Relaxed surfaces of ScCuIn2 (Cmcm)

Miller indices refer to the conventional cell with roughly a = 4.2 Å, b = 10.3 Å, c = 7.2 Å. A slab's termination, or an adsorbate's site, needn't be the most stable one. Unless it was free, the lattice is the bulk crystal's, which may come from another functional.

A (112) slab (8 Cu, 16 In and 8 Sc atoms), relaxed in r2SCAN:
32
Lattice="5.6041 0 0 -2.371 10.634 0 0 0 24.0397" pbc="T T F"
In 3.405 1.287 7.252
In -0.584 7.102 7.626
In 2.126 5.669 7.902
Cu -0.198 9.706 7.869
Sc -0.75 3.972 8.089
Sc 2.406 8.883 8.32
In 0.488 0.966 8.442
Cu 2.035 3.17 8.63
Cu 3.578 6.505 10.021
In -0.477 8.673 10.214
Sc 3.3 0.79 10.368
In 3.464 3.902 10.708
Sc 0.682 5.75 10.72
In 0.522 2.692 10.844
Cu 0.435 0.028 11.114
In 2.176 8.409 11.328
In 3.428 5.995 12.712
Cu 1.936 3.742 12.926
In 1.849 1.078 13.196
Sc -0.682 8.655 13.319
In 2.141 10.502 13.332
Sc 4.675 2.981 13.672
In 0.477 5.731 13.825
Cu 2.026 7.899 14.019
Cu 0.336 0.6 15.409
In 1.883 2.804 15.597
Sc 3.198 5.522 15.72
Sc 0.75 10.433 15.95
In 3.478 8.736 16.137
Cu 0.198 4.698 16.17
In 0.584 7.302 16.414
In 4.57 2.483 16.788

A (130) slab (8 Cu, 16 In and 8 Sc atoms), relaxed in r2SCAN:
32
Lattice="7.1455 0 0 0 8.2246 0 0 0 24.9536" pbc="T T F"
Cu 5.359 6.908 7.829
In 3.837 0.868 8.104
In 6.881 0.868 8.104
Sc 5.359 3.594 8.126
In 0.377 5.719 8.473
In 3.196 5.719 8.473
Sc 1.786 2.908 9.026
Cu 1.786 7.89 9.429
Cu 5.359 1.924 10.272
Sc 5.359 7.091 10.52
In 3.893 4.109 10.914
In 6.826 4.109 10.914
In 0.332 0.901 11.345
In 3.241 0.901 11.345
Sc 1.786 6.144 11.662
Cu 1.786 3.016 12.111
Cu 5.359 5.283 12.843
Sc 5.359 2.154 13.292
In 3.905 7.397 13.608
In 6.814 7.397 13.608
In 0.32 4.189 14.04
In 3.253 4.189 14.04
Sc 1.786 1.207 14.433
Cu 1.786 6.374 14.682
Cu 5.359 0.408 15.525
Sc 5.359 5.391 15.927
In 3.949 2.579 16.481
In 6.769 2.579 16.481
Sc 1.786 4.704 16.827
In 0.265 7.43 16.849
In 3.308 7.43 16.849
Cu 1.786 1.39 17.124

A (132) slab (10 Cu, 20 In and 10 Sc atoms), relaxed in r2SCAN:
40
Lattice="8.2246 0 0 -1.6155 8.9361 0 0 0 24.6888" pbc="T T F"
In 6.092 6.907 7.697
In 5.79 2.2 7.824
In 2.601 3.165 7.85
Cu 3.589 0.767 7.941
Sc 0.48 0.99 7.873
In 0.765 7.409 8.122
Cu 4.869 4.648 8.444
Sc -0.479 4.419 8.69
Sc 3.859 8.292 9.353
In 2.491 5.507 9.529
Cu -1.408 8.196 10.023
In 2.357 0.785 10.281
In 7.295 1.637 10.388
Cu 1.328 3.189 10.42
In 5.755 5.824 10.627
Sc 4.444 3.034 10.763
Sc 0.52 6.806 11.583
Cu 3.501 6.469 11.815
In -0.718 3.999 12.044
In 4.267 0.05 12.256
In 5.573 8.155 12.433
In 2.333 4.206 12.644
Cu 6.339 1.736 12.873
Sc 1.095 1.399 13.106
Sc 5.396 5.171 13.925
In 4.085 2.381 14.062
Cu 0.288 5.016 14.269
In 2.545 6.568 14.301
In -0.742 7.42 14.407
Cu 3.024 0.009 14.666
In 7.349 2.698 15.159
Sc 4.365 8.849 15.336
Sc 2.095 3.786 15.999
Cu 4.971 3.557 16.245
In 0.85 0.796 16.567
Cu 6.251 7.438 16.748
In 7.239 5.04 16.839
Sc 1.135 7.215 16.816
In 4.05 6.005 16.865
In 3.748 1.298 16.991

A (021) slab (6 Cu, 12 In and 6 Sc atoms), relaxed in r2SCAN:
24
Lattice="4.2567 0 0 2.1283 8.8281 0 0 0 26.6142" pbc="T T F"
Sc 4.259 1.44 7.819
In 4.259 8.186 7.919
In 2.131 3.888 8.137
Cu 2.131 6.74 8.488
In 4.259 5.719 9.641
Cu 4.258 3.12 9.951
In 2.13 1.497 10.105
Sc 2.13 8.183 10.774
Sc 2.13 4.409 11.571
In 4.257 2.241 12.411
In 4.257 6.784 12.442
Cu 2.129 0.591 12.655
Cu 2.128 6.108 13.959
In 4.256 4.459 14.203
In 2.128 8.743 14.172
Sc 2.127 2.291 15.043
Sc 4.255 7.344 15.84
In 2.127 5.202 16.509
Cu 4.256 3.58 16.663
In 4.254 0.981 16.973
Cu 4.254 8.788 18.126
In 2.125 2.811 18.478
In 2.126 7.341 18.695
Sc 4.254 5.259 18.795

A (010) slab (6 Cu, 12 In and 6 Sc atoms), relaxed in r2SCAN:
24
Lattice="4.2567 0 0 0 7.1455 0 0 0 29.5992" pbc="T T F"
Cu 0 5.359 7.867
In 2.128 3.813 8.058
In 2.128 6.905 8.058
Sc 0 1.786 8.9
Sc 0 5.359 10.459
In 2.128 0.333 10.99
In 2.128 3.239 10.99
Cu 0 1.786 11.824
Cu 2.128 5.359 12.647
In 0 3.899 13.394
In 0 6.819 13.394
Sc 2.128 1.786 14.033
Sc 2.128 5.359 15.566
In 0 0.326 16.205
In 0 3.247 16.205
Cu 2.128 1.786 16.952
Cu 0 5.359 17.775
In 2.128 3.906 18.609
In 2.128 6.812 18.609
Sc 0 1.786 19.14
Sc 0 5.359 20.699
In 2.128 0.24 21.542
In 2.128 3.333 21.542
Cu 0 1.786 21.732

A (113) slab (12 Cu, 24 In and 12 Sc atoms), relaxed in r2SCAN:
48
Lattice="5.6041 0 0 -0.7544 13.8062 0 0 0 26.4062" pbc="T T F"
In 3.72 10.38 7.58
Sc 2.586 13.363 7.749
In 3.404 2.8 7.843
In 0.544 1.307 7.87
Cu -0.298 12.533 8.141
In 4.938 7.661 8.238
Cu 3.705 5.375 8.443
Sc 0.738 4.471 8.796
Sc 0.908 10.165 9.405
In 2.045 7.135 9.451
Cu 1.93 1.925 10.132
Cu 3.614 9.193 10.139
In 3.749 11.823 10.199
In 1.107 13.077 10.253
In 3.487 4.017 10.608
Sc 4.665 1.034 10.753
Sc 4.881 6.683 11.319
In 0.523 3.572 11.693
Cu 2.034 5.761 11.957
In 2.118 8.402 12.204
In -0.503 9.658 12.246
Cu -0.386 12.37 12.32
In 1.871 0.814 12.661
Sc 2.284 11.419 12.848
Sc 3.32 3.374 13.559
In 4.487 0.173 13.746
Cu 0.386 2.423 14.087
In 0.503 5.135 14.161
In 3.486 6.391 14.202
Cu 3.57 9.031 14.449
In -0.523 11.221 14.713
Sc 0.724 8.11 15.087
Sc 0.939 13.759 15.653
In 2.118 10.776 15.798
In 4.497 1.716 16.154
In 1.855 2.97 16.208
Cu 1.99 5.599 16.267
Cu 3.674 12.868 16.275
Sc 4.696 4.628 17.001
In 3.559 7.658 16.955
Sc 4.866 10.322 17.611
Cu 1.9 9.418 17.963
In 0.666 7.132 18.168
Cu 0.298 2.26 18.266
In -0.544 13.485 18.536
In 2.2 11.992 18.564
Sc 3.018 1.43 18.657
In 1.884 4.413 18.826

A (134) slab (14 Cu, 28 In and 14 Sc atoms), relaxed in r2SCAN:
56
Lattice="8.2246 0 0 -3.2311 12.8936 0 0 0 25.5769" pbc="T T F"
In -1.374 11.918 7.368
In 0.874 6.306 7.976
Sc -0.92 8.888 8.253
In 2.591 3.777 8.421
Cu 1.646 1.314 8.604
Cu 2.018 8.614 8.687
In 4.25 9.997 8.671
Sc 4.348 1.233 8.977
In 1.019 11 8.993
In 5.664 4.049 9.16
Sc 3.827 6.678 9.346
Cu -1.417 6.379 9.496
In 7.454 1.665 9.711
Cu 3.116 12.193 10.017
Sc -2.162 11.977 10.318
In 0.637 7.587 10.678
Sc 0.4 4.406 10.758
In 5.777 8.499 10.777
Cu 3.547 4.082 11.004
In 2.343 1.732 11.088
Cu -0.224 9.976 11.351
Sc 2.853 9.557 11.491
In 0.926 12.358 11.689
In 5.689 5.517 11.851
Sc 5.484 2.261 12.118
In 2.649 6.226 12.187
Cu 0.097 1.938 12.405
In 3.987 12.339 12.479
In -2.298 10.202 13.098
Cu 4.823 7.709 13.172
In 2.271 3.42 13.39
Sc -0.564 7.385 13.459
In -0.769 4.129 13.726
In 0.763 10.182 13.888
Sc 2.067 0.09 14.086
Cu 1.913 12.565 14.226
In 2.577 7.915 14.489
Cu 1.373 5.564 14.573
In 7.368 1.147 14.8
Sc 4.52 5.24 14.819
In 4.283 2.059 14.899
Sc 3.851 10.563 15.259
Cu -1.427 10.347 15.56
In 5.691 7.982 15.866
Cu 6.337 3.268 16.081
Sc 1.093 2.969 16.231
In -0.744 5.597 16.417
Sc 0.572 8.413 16.6
In 0.67 11.54 16.584
Cu 2.902 1.032 16.89
In -2.561 12.543 16.906
Cu 3.274 8.333 16.973
In 2.33 5.869 17.156
Sc 5.84 0.759 17.324
In 4.046 3.34 17.601
In 3.063 10.622 18.209

A (010) slab (6 Cu, 12 In and 6 Sc atoms), relaxed in r2SCAN:
24
Lattice="4.2567 0 0 0 7.1455 0 0 0 28.9409" pbc="T T F"
Sc 0 5.359 7.774
In 2.128 0.328 7.989
In 2.128 3.245 7.989
Cu 0 1.786 8.861
Cu 2.128 5.359 9.823
In 0 3.866 10.485
In 0 6.852 10.485
Sc 2.128 1.786 11.143
Sc 2.128 5.359 12.637
In 0 0.338 13.293
In 0 3.235 13.293
Cu 2.128 1.786 14.082
Cu 0 5.359 14.859
In 2.128 3.911 15.648
In 2.128 6.808 15.648
Sc 0 1.786 16.304
Sc 0 5.359 17.798
In 2.128 0.293 18.456
In 2.128 3.28 18.456
Cu 0 1.786 19.118
Cu 2.128 5.359 20.08
In 0 3.901 20.952
In 0 6.818 20.952
Sc 2.128 1.786 21.167

A (061) slab (14 Cu, 28 In and 14 Sc atoms), relaxed in r2SCAN:
56
Lattice="4.2567 0 0 2.1283 22.0545 0 0 0 26.6678" pbc="T T F"
In 2.128 1.799 7.684
Cu 4.257 0.291 7.945
In 2.128 13.196 8.002
Sc 4.257 3.747 8.274
In 4.257 20.916 8.431
In 2.128 10.144 8.637
Sc 4.257 7.968 8.863
Cu 4.257 11.69 9.243
In 4.257 17.128 9.232
Cu 2.128 15.613 9.265
In 2.128 5.863 9.385
Sc 2.128 19.206 9.747
In 4.257 14.213 10.058
Sc 4.257 0.881 10.468
In 2.128 3.086 10.468
Cu 2.128 8.282 10.802
Cu 4.257 4.731 10.864
In 4.257 9.955 11.19
Sc 2.128 12.239 11.278
In 4.257 21.032 11.448
In 4.257 7.123 11.892
Sc 2.128 16.015 11.928
In 4.257 18.206 12.058
Cu 2.128 1.402 12.558
Cu 2.128 19.813 12.587
In 4.257 3.023 12.925
Sc 2.128 5.271 12.974
In 4.257 14.083 12.986
In 4.257 0.174 13.682
Sc 2.128 8.986 13.693
In 4.257 11.234 13.742
Cu 2.128 12.855 14.11
Cu 4.257 16.499 14.081
In 2.128 18.105 14.61
Sc 4.257 20.297 14.74
In 4.257 7.135 14.776
In 2.128 15.279 15.22
Sc 2.128 2.018 15.39
In 4.257 4.303 15.478
Cu 4.257 9.526 15.804
Cu 2.128 5.975 15.866
In 2.128 11.171 16.199
Sc 4.257 13.376 16.2
In 4.257 0.044 16.61
Sc 4.257 17.106 16.921
In 2.128 8.394 17.283
Cu 4.257 2.567 17.425
In 2.128 19.184 17.436
Cu 4.257 20.699 17.402
Sc 4.257 6.289 17.804
In 2.128 4.113 18.03
In 2.128 15.395 18.237
Sc 4.257 10.51 18.393
In 2.128 1.061 18.666
Cu 4.257 13.966 18.723
In 2.128 12.458 18.984

A (133) slab (12 Cu, 24 In and 12 Sc atoms), relaxed in r2SCAN:
48
Lattice="8.2246 0 0 1.689 10.7634 0 0 0 25.6989" pbc="T T F"
Sc 0.606 0.622 7.859
In 4.062 8.834 7.877
In 5.873 1.703 8.024
Cu 3.596 0.422 8.084
In 2.555 2.799 8.236
In 5.883 6.426 8.669
Cu 4.872 3.984 9.066
Sc 7.034 9.432 9.235
Sc 7.716 3.855 9.291
In 8.896 6.851 9.366
Cu 1.864 9.183 9.459
In 2.548 4.735 10.338
In 3.939 10.673 10.323
In 7.353 0.695 10.421
Cu 1.299 2.332 10.796
Sc 3.784 7.546 10.942
Sc 4.455 1.936 10.997
Cu 6.794 7.202 11.216
In 5.694 4.776 11.434
In 8.974 8.654 11.853
In 5.903 9.523 12.093
In 7.446 2.682 12.549
Sc 8.747 5.492 12.519
Cu 3.466 5.247 12.832
Cu 6.374 0.228 12.867
In 2.394 2.793 13.15
Sc 2.782 10.746 13.18
In 5.626 6.715 13.606
In 2.555 7.584 13.846
In 4.147 0.699 14.265
Cu 4.735 9.036 14.483
Sc 5.385 3.539 14.702
Sc 7.746 8.692 14.757
Cu 8.541 3.142 14.903
In 2.487 4.78 15.278
In 7.292 0.739 15.361
In 7.59 5.565 15.376
Cu 1.441 7.055 16.24
In 2.634 9.387 16.333
Sc 2.125 1.619 16.407
Sc 4.495 6.806 16.464
Cu 4.968 1.49 16.633
In 5.646 9.812 17.03
In 7.285 2.675 17.463
Cu 6.244 5.053 17.615
In 3.967 3.772 17.675
Sc 1.01 4.852 17.84
In 7.467 7.404 17.822

A (100) slab (10 Cu, 20 In and 10 Sc atoms), relaxed in r2SCAN:
40
Lattice="7.1455 0 0 0 10.3685 0 0 0 23.4133" pbc="T T F"
In 3.878 3.665 7.283
In 6.84 3.665 7.283
In 0.305 6.703 7.283
In 3.268 6.703 7.283
Cu 1.786 2.037 7.504
Cu 5.359 8.332 7.504
Sc 5.359 0.895 7.6
Sc 1.786 9.473 7.6
Sc 1.786 4.522 9.461
Sc 5.359 5.846 9.461
In 0.336 1.427 9.62
In 3.237 1.427 9.62
Cu 5.359 3.006 9.592
Cu 1.786 7.363 9.592
In 3.908 8.942 9.62
In 6.81 8.942 9.62
Sc 5.359 0.697 11.707
Cu 1.786 2.235 11.707
In 3.901 3.795 11.707
In 6.817 3.795 11.707
In 0.329 6.574 11.707
In 3.244 6.574 11.707
Cu 5.359 8.134 11.707
Sc 1.786 9.671 11.707
In 0.336 1.427 13.793
In 3.237 1.427 13.793
Cu 5.359 3.006 13.821
Cu 1.786 7.363 13.821
In 3.908 8.942 13.793
In 6.81 8.942 13.793
Sc 1.786 4.522 13.952
Sc 5.359 5.846 13.952
Sc 5.359 0.895 15.813
Sc 1.786 9.473 15.813
Cu 1.786 2.037 15.909
Cu 5.359 8.332 15.909
In 3.878 3.665 16.13
In 6.84 3.665 16.13
In 0.305 6.703 16.13
In 3.268 6.703 16.13
